Relaxed point defects in Cu2CdSnTe4 (I-42m)

Each is one defect in a periodic cell, named by the atoms that it adds and removes. Nearby atoms may have rearranged, and its site needn't be the most stable one. Unless it was free, the lattice is the bulk crystal's, which may come from another functional.

One Te vacancy (Cd8Cu16Sn8Te31), relaxed in r2SCAN+rVV10:
63
Lattice="-12.4359 0 0 0 -12.4359 0 18.6538 18.6538 12.2983" pbc="T T T"
Cd -0.008 -6.208 0.02
Sn -3.14 -3.14 0.034
Cd -6.208 -0.008 0.02
Te -4.651 -7.769 1.739
Te -7.769 -4.651 1.739
Te 1.516 -1.593 1.739
Te -1.593 1.516 1.739
Te 1.607 -7.766 1.766
Te -1.559 -4.639 1.781
Te -4.639 -1.559 1.781
Te -7.766 1.607 1.766
Cu 3.442 -0.329 2.721
Cu -0.329 3.442 2.721
Cu -3.121 -6.208 3.084
Cu 3.126 -6.174 3.106
Cu -6.208 -3.121 3.084
Cu -6.174 3.126 3.106
Cu -0.047 -3.075 3.153
Cu -3.075 -0.047 3.153
Te 1.543 -4.654 4.411
Te -4.638 -4.638 4.429
Te -4.654 1.543 4.411
Te 4.691 4.691 4.401
Te 4.668 -1.62 4.476
Te -1.394 -1.394 4.522
Te -1.62 4.668 4.476
Sn 0.43 0.43 5.889
Cd -3.005 -3.005 6.129
Sn 6.239 -0.01 6.131
Sn -0.01 6.239 6.131
Sn 6.251 6.251 6.168
Cd 9.348 3.014 6.269
Cd 3.014 9.348 6.269
Cd 3.314 3.314 6.369
Te 10.961 1.408 7.843
Te 1.408 10.961 7.843
Te 4.643 1.445 7.92
Te 1.445 4.643 7.92
Te 7.723 4.638 7.912
Te 4.638 7.723 7.912
Te 10.862 7.731 7.891
Te 7.731 10.862 7.891
Cu 12.345 3.033 9.238
Cu 6.172 3.062 9.229
Cu 3.062 6.172 9.229
Cu 9.308 6.175 9.222
Cu 6.175 9.308 9.222
Cu 12.393 9.321 9.191
Cu 3.033 12.345 9.238
Cu 9.321 12.393 9.191
Te 7.772 7.772 10.527
Te 13.977 7.789 10.539
Te 10.846 10.846 10.548
Te 7.789 13.977 10.539
Te 13.995 13.995 10.544
Te 4.613 4.613 10.569
Te 10.865 4.65 10.575
Te 4.65 10.865 10.575
Cd 6.208 6.208 12.258
Sn 9.305 9.305 12.285
Sn 15.53 9.316 12.293
Cd 12.422 12.422 12.269
Sn 9.316 15.53 12.293
